Relaxed point defects in Tm2TiO5 (Pnma)

Each is one defect in a periodic cell, named by the atoms that it adds and removes. Nearby atoms may have rearranged, and its site needn't be the most stable one. Unless it was free, the lattice is the bulk crystal's, which may come from another functional.

One interstitial Co atom (CoO60Ti12Tm24, charge +3, atomic moments summing to 1.9 μB), loosely relaxed in HSE06:
97
Lattice="10.1788 0 0 0 10.8595 0 0 0 11.119" pbc="T T T"
O 2.272 0.911 0.516
O 2.272 4.521 0.516
O 2.291 8.146 0.512
Tm 3.687 2.716 0.654
Tm 3.677 6.281 0.669
Tm 3.677 10.011 0.669
O 5.08 8.146 1.073
O 7.963 8.146 1.128
O 5.033 0.921 1.172
O 7.755 0.894 1.248
O 5.033 4.511 1.172
O 7.755 4.539 1.249
Ti 8.447 2.716 1.305
Ti 8.483 6.234 1.427
Ti 8.483 10.058 1.427
O 10.158 2.716 1.708
O 10.175 6.301 1.832
O 10.175 9.992 1.832
Tm 1.228 0.93 2.531
Tm 1.228 4.503 2.531
O 2.536 2.717 2.571
O 2.519 6.331 2.565
Tm 1.234 8.146 2.55
O 2.519 9.962 2.565
O 7.601 2.716 2.981
O 7.582 6.405 3.007
O 7.581 9.887 3.007
Tm 6.269 0.919 3.078
Tm 6.269 4.514 3.078
Tm 6.196 8.146 3.094
O 5.066 6.336 3.841
O 5.066 9.956 3.841
O 5.089 2.716 3.865
O 2.681 0.91 4.296
Ti 3.365 2.716 4.269
O 2.681 4.522 4.296
Ti 3.346 6.323 4.261
O 2.683 8.146 4.283
Ti 3.346 9.969 4.261
O 10.11 0.911 4.394
O 10.11 4.522 4.394
O 10.107 8.146 4.405
Tm 8.794 2.716 4.929
Tm 8.811 6.333 4.927
Tm 8.811 9.959 4.927
O 7.365 0.881 5.053
O 7.365 4.552 5.052
O 7.278 8.146 5.1
O 2.797 2.716 6.069
O 2.813 6.345 6.07
O 2.813 9.947 6.07
Tm 1.377 0.931 6.174
Tm 1.377 4.501 6.174
Tm 1.398 8.146 6.163
O 0.031 2.716 6.719
O 0.085 6.326 6.693
O 0.085 9.966 6.693
O 7.467 2.716 6.835
Ti 6.812 0.912 6.856
Ti 6.812 4.521 6.856
O 7.547 6.354 6.861
Ti 6.889 8.146 6.923
O 7.547 9.938 6.861
O 5.096 0.899 7.253
O 5.096 4.534 7.253
O 5.247 8.146 7.661
Tm 3.864 2.716 8.036
Tm 3.823 6.295 8.033
Tm 3.823 9.997 8.033
O 2.551 0.92 8.113
O 2.551 4.512 8.113
O 2.566 8.146 8.125
Tm 9.055 6.212 8.489
Tm 9.055 10.08 8.489
O 7.648 0.897 8.574
Tm 8.957 2.716 8.617
O 7.648 4.535 8.573
O 7.801 8.146 8.693
O 0.02 0.942 9.387
O 0.02 4.49 9.387
O -0.001 8.146 9.457
Ti 1.738 0.928 9.819
Ti 1.738 4.504 9.819
Ti 1.784 8.146 9.84
O 2.445 2.716 9.853
O 5.105 6.245 9.945
O 2.401 6.331 9.851
O 2.401 9.96 9.851
O 5.106 10.047 9.945
O 5.162 2.716 9.958
Tm 6.019 8.146 10.16
Tm 6.418 0.974 10.473
Tm 6.419 4.458 10.473
O 7.874 2.717 10.621
O 8.177 6.407 10.606
Co 8.657 8.146 10.589
O 8.178 9.886 10.606

One interstitial Co atom (CoO60Ti12Tm24, charge +2, atomic moments summing to 2.9 μB), loosely relaxed in HSE06:
97
Lattice="10.1788 0 0 0 10.8595 0 0 0 11.119" pbc="T T T"
O 2.28 0.907 0.507
O 2.28 4.525 0.507
O 2.303 8.146 0.509
Tm 3.7 2.716 0.637
Tm 3.691 6.293 0.665
Tm 3.691 9.999 0.665
O 5.067 8.146 1.14
O 5.028 0.913 1.173
O 5.028 4.519 1.173
O 7.73 0.913 1.271
Ti 8.434 2.716 1.312
O 7.73 4.52 1.271
O 7.901 8.146 1.272
Ti 8.428 6.253 1.402
Ti 8.428 10.039 1.402
O 10.151 2.716 1.708
O 10.152 6.316 1.734
O 10.152 9.976 1.735
Tm 1.216 0.921 2.51
Tm 1.216 4.511 2.51
Tm 1.216 8.146 2.532
O 2.521 2.716 2.558
O 2.502 6.335 2.559
O 2.502 9.957 2.559
O 7.598 2.716 3.003
O 7.581 6.342 3.037
O 7.581 9.95 3.037
Tm 6.266 0.924 3.085
Tm 6.266 4.509 3.085
Tm 6.271 8.146 3.092
O 5.062 6.345 3.844
O 5.062 9.948 3.844
O 5.074 2.716 3.87
O 2.677 0.907 4.285
Ti 3.348 2.716 4.26
O 2.677 4.526 4.285
Ti 3.342 6.332 4.256
O 2.667 8.146 4.283
Ti 3.342 9.96 4.256
O 10.116 0.906 4.387
O 10.116 4.527 4.387
O 10.115 8.146 4.398
Tm 8.8 2.716 4.928
Tm 8.805 6.331 4.936
Tm 8.805 9.961 4.936
O 7.368 0.899 5.056
O 7.368 4.534 5.056
O 7.347 8.146 5.089
O 2.793 2.716 6.065
O 2.807 6.342 6.067
O 2.807 9.95 6.067
Tm 1.38 0.922 6.176
Tm 1.381 4.511 6.175
Tm 1.392 8.146 6.173
O 0.041 2.716 6.723
O 0.067 6.324 6.71
O 0.067 9.968 6.71
O 7.49 2.716 6.834
Ti 6.814 0.922 6.853
Ti 6.814 4.511 6.853
O 7.521 6.332 6.852
Ti 6.888 8.146 6.916
O 7.521 9.96 6.852
O 5.096 0.91 7.251
O 5.096 4.523 7.251
O 5.208 8.146 7.479
Tm 3.868 2.716 8.046
Tm 3.867 6.309 8.034
Tm 3.867 9.983 8.034
O 2.561 0.911 8.109
O 2.561 4.522 8.109
O 2.605 8.146 8.108
Tm 9.001 6.227 8.512
Tm 9.001 10.065 8.512
O 7.649 0.914 8.568
Tm 8.965 2.716 8.623
O 7.649 4.518 8.568
O 7.807 8.146 8.634
O 0.019 0.918 9.401
O 0.019 4.515 9.401
O 0.08 8.146 9.395
Ti 1.743 0.917 9.812
O 2.425 2.716 9.844
Ti 1.743 4.516 9.812
O 2.438 6.331 9.845
Ti 1.836 8.146 9.819
O 2.438 9.961 9.845
O 5.157 2.716 9.955
O 5.13 6.305 9.954
O 5.13 9.987 9.954
Tm 6.189 8.146 10.358
Tm 6.447 0.937 10.484
Tm 6.447 4.496 10.484
O 7.885 2.716 10.62
O 7.978 6.389 10.623
O 7.978 9.903 10.622
Co 8.875 8.146 10.663

One interstitial Co atom (CoO60Ti12Tm24, charge +1, atomic moments summing to 1.9 μB), loosely relaxed in HSE06:
97
Lattice="10.1788 0 0 0 10.8595 0 0 0 11.119" pbc="T T T"
O 2.28 0.901 0.502
O 2.28 4.531 0.502
O 2.287 8.146 0.505
Tm 3.698 2.716 0.626
Tm 3.707 6.317 0.643
Tm 3.707 9.975 0.643
O 5.026 0.907 1.167
O 5.026 4.525 1.167
O 5.047 8.146 1.162
O 7.733 0.911 1.261
Ti 8.432 2.717 1.306
O 7.733 4.523 1.261
O 7.812 8.146 1.326
Ti 8.422 6.28 1.388
Ti 8.422 10.012 1.388
O 10.152 2.717 1.707
O 10.15 6.311 1.768
O 10.15 9.981 1.768
Tm 1.22 0.915 2.508
Tm 1.22 4.518 2.508
Tm 1.221 8.146 2.526
O 2.524 2.717 2.552
O 2.518 6.336 2.552
O 2.518 9.956 2.552
O 7.598 2.716 2.997
O 7.572 6.32 3.041
O 7.572 9.972 3.041
Tm 6.274 0.923 3.079
Tm 6.274 4.51 3.079
Tm 6.284 8.146 3.089
O 5.07 2.716 3.874
O 5.065 6.339 3.863
O 5.065 9.954 3.863
O 2.675 0.908 4.284
Ti 3.344 2.717 4.26
O 2.675 4.525 4.284
Ti 3.343 6.333 4.257
O 2.672 8.146 4.284
Ti 3.343 9.959 4.257
O 10.124 0.909 4.393
O 10.124 4.524 4.393
O 10.125 8.146 4.396
Tm 8.802 2.716 4.932
Tm 8.801 6.33 4.935
Tm 8.801 9.962 4.936
O 7.372 0.92 5.054
O 7.372 4.513 5.053
O 7.384 8.146 5.05
O 2.788 2.716 6.067
O 2.791 6.336 6.066
O 2.791 9.956 6.066
Tm 1.374 0.913 6.185
Tm 1.374 4.52 6.185
Tm 1.381 8.146 6.174
O 0.046 2.716 6.731
O 0.047 6.335 6.72
O 0.047 9.957 6.72
O 7.505 2.716 6.848
O 7.49 6.324 6.822
O 7.49 9.967 6.822
Ti 6.819 0.919 6.856
Ti 6.819 4.514 6.856
Ti 6.829 8.146 6.857
O 5.096 0.913 7.252
O 5.097 4.519 7.252
O 5.113 8.146 7.277
Tm 3.865 2.716 8.048
Tm 3.882 6.324 8.035
Tm 3.882 9.968 8.035
O 2.571 0.904 8.11
O 2.571 4.529 8.11
O 2.596 8.146 8.103
O 7.681 8.146 8.539
O 7.65 0.903 8.573
Tm 8.966 2.716 8.624
O 7.65 4.53 8.573
Tm 8.95 6.299 8.551
Tm 8.95 9.993 8.551
O 0.018 0.894 9.402
O 0.018 4.538 9.402
O 0.067 8.146 9.358
Ti 1.74 0.906 9.806
O 2.41 2.716 9.839
Ti 1.74 4.526 9.806
O 2.449 6.337 9.841
Ti 1.814 8.146 9.802
O 2.449 9.955 9.841
O 5.161 6.332 9.949
O 5.161 9.96 9.949
O 5.152 2.717 9.955
Tm 6.455 0.919 10.483
Tm 6.455 4.514 10.483
Tm 6.371 8.146 10.46
O 7.887 2.717 10.613
O 7.963 6.416 10.627
O 7.963 9.877 10.627
Co 9.151 8.146 10.935

One interstitial Co atom (CoO60Ti12Tm24, atomic moments summing to 1.2 μB), loosely relaxed in HSE06:
97
Lattice="10.1788 0 0 0 10.8595 0 0 0 11.119" pbc="T T T"
Co 0.989 10.037 0.195
O 2.295 0.857 0.545
O 2.298 4.53 0.524
O 2.291 8.151 0.54
Tm 3.701 2.706 0.63
Tm 3.719 6.323 0.636
Tm 3.803 9.953 0.665
O 5.054 0.901 1.182
O 5.045 4.517 1.175
O 5.06 8.14 1.179
O 7.781 0.907 1.268
Ti 8.462 2.721 1.3
O 7.793 4.529 1.277
Ti 8.462 6.341 1.304
O 7.787 8.156 1.262
Ti 8.43 9.966 1.276
O 0.003 2.708 1.719
O 0.004 6.333 1.714
O 10.163 9.872 1.814
Tm 1.235 4.521 2.51
Tm 1.256 0.933 2.573
O 2.543 2.715 2.58
O 2.556 6.312 2.581
Tm 1.263 8.089 2.583
O 2.527 9.946 2.599
O 7.616 2.716 2.991
O 7.621 6.344 2.995
O 7.617 9.961 2.992
Tm 6.324 0.909 3.072
Tm 6.321 4.527 3.059
Tm 6.329 8.15 3.07
O 5.094 2.718 3.885
O 5.105 6.328 3.88
O 5.089 9.959 3.864
O 2.701 0.908 4.321
Ti 3.374 2.716 4.291
O 2.7 4.518 4.307
Ti 3.386 6.318 4.286
O 2.718 8.128 4.312
Ti 3.368 9.955 4.285
O 10.141 0.907 4.411
O 10.138 4.543 4.372
O 10.151 8.128 4.408
Tm 8.806 2.728 4.924
Tm 8.808 6.333 4.934
Tm 8.812 9.957 4.937
O 7.403 0.905 5.045
O 7.394 4.534 5.041
O 7.403 8.156 5.047
O 2.796 2.714 6.09
O 2.812 6.328 6.085
O 2.792 9.947 6.081
Tm 1.363 0.91 6.247
Tm 1.378 4.528 6.187
Tm 1.384 8.138 6.202
O 0.038 2.772 6.674
O 0.052 6.324 6.721
O 0.055 9.927 6.713
O 7.48 2.725 6.814
Ti 6.813 4.535 6.849
O 7.496 6.343 6.819
O 7.515 9.965 6.831
Ti 6.823 0.907 6.854
Ti 6.839 8.155 6.862
O 5.102 0.894 7.236
O 5.091 4.528 7.24
O 5.116 8.147 7.255
O 2.619 0.881 8.112
Tm 3.87 2.707 8.073
O 2.57 4.524 8.125
Tm 3.889 6.323 8.062
O 2.598 8.137 8.116
Tm 3.883 9.956 8.059
O 7.613 0.916 8.564
Tm 8.934 2.744 8.568
O 7.615 4.549 8.557
Tm 8.953 6.333 8.603
O 7.656 8.151 8.561
Tm 8.981 9.99 8.616
O 0.017 1.026 9.017
O 0.023 8.09 9.335
O 0.011 4.53 9.405
Ti 1.656 0.944 9.767
Ti 1.733 4.519 9.822
Ti 1.739 8.097 9.786
O 2.415 2.734 9.874
O 2.439 6.32 9.863
O 2.352 9.927 9.87
O 5.146 2.718 9.961
O 5.151 6.332 9.96
O 5.124 9.954 9.961
Tm 6.472 0.926 10.488
Tm 6.479 4.527 10.503
Tm 6.482 8.133 10.483
O 7.905 2.719 10.609
O 7.896 6.336 10.615
O 7.859 9.961 10.595

One interstitial Co atom (CoO60Ti12Tm24, charge -1), loosely relaxed in HSE06:
97
Lattice="10.1788 0 0 0 10.8595 0 0 0 11.119" pbc="T T T"
Co 1.029 9.956 0.189
O 2.299 4.526 0.538
O 2.329 0.913 0.582
Tm 3.697 2.713 0.635
Tm 3.697 6.338 0.635
O 2.328 8.138 0.582
Tm 3.786 9.956 0.684
O 5.084 0.908 1.184
O 7.836 0.894 1.223
O 5.051 4.527 1.18
O 5.085 8.143 1.184
O 7.837 8.156 1.223
Ti 8.534 9.955 1.168
Ti 8.48 2.713 1.282
O 7.801 4.526 1.265
Ti 8.48 6.338 1.282
O 0.021 2.718 1.706
O 0.021 6.331 1.706
O 0.077 9.957 1.799
Tm 1.251 4.525 2.525
Tm 1.278 0.934 2.577
O 2.561 2.732 2.606
O 2.561 6.318 2.606
Tm 1.278 8.117 2.576
O 2.569 9.956 2.626
Tm 6.374 0.877 3.045
O 7.628 2.704 2.969
Tm 6.327 4.526 3.047
O 7.628 6.347 2.969
Tm 6.375 8.174 3.045
O 7.694 9.956 2.953
O 5.112 2.714 3.889
O 5.112 6.335 3.889
O 5.12 9.957 3.871
O 2.722 0.911 4.339
Ti 3.394 2.716 4.307
O 2.717 4.525 4.336
Ti 3.394 6.335 4.307
O 2.723 8.14 4.339
Ti 3.395 9.956 4.31
O 10.155 0.922 4.415
O 10.141 4.527 4.356
O 10.156 8.13 4.415
Tm 8.807 2.721 4.918
Tm 8.807 6.33 4.918
Tm 8.819 9.956 4.924
O 7.408 0.896 5.039
O 7.391 4.527 5.023
O 7.407 8.155 5.039
O 2.797 2.71 6.11
O 2.797 6.34 6.11
O 2.793 9.956 6.102
Tm 1.376 4.525 6.189
Tm 1.359 0.91 6.265
Tm 1.36 8.141 6.264
O 0.028 2.775 6.675
O 0.028 6.274 6.675
O 0.056 9.957 6.706
O 7.468 2.719 6.795
Ti 6.782 4.526 6.834
O 7.469 6.333 6.795
O 7.515 9.956 6.832
Ti 6.82 0.891 6.859
Ti 6.821 8.16 6.859
O 5.095 0.895 7.248
O 5.064 4.528 7.234
O 5.095 8.154 7.248
Tm 3.836 2.7 8.098
O 2.553 4.526 8.145
Tm 3.837 6.351 8.098
Tm 3.862 9.955 8.09
O 2.592 0.873 8.172
O 2.591 8.177 8.171
O 7.574 4.527 8.542
O 7.614 0.918 8.556
Tm 8.919 2.74 8.557
Tm 8.92 6.313 8.557
O 7.614 8.134 8.556
Tm 9.031 9.957 8.676
O 0.013 1.05 9.026
O 0.012 8.004 9.027
O 10.16 4.528 9.405
Ti 1.61 0.91 9.841
Ti 1.705 4.526 9.835
Ti 1.61 8.142 9.841
O 2.368 2.725 9.89
O 2.368 6.326 9.89
O 2.322 9.956 9.948
O 5.126 2.721 9.965
O 5.126 6.328 9.965
O 5.102 9.957 9.969
Tm 6.469 0.918 10.479
Tm 6.469 4.525 10.502
Tm 6.469 8.133 10.479
O 7.802 9.956 10.547
O 7.895 2.725 10.597
O 7.894 6.325 10.597
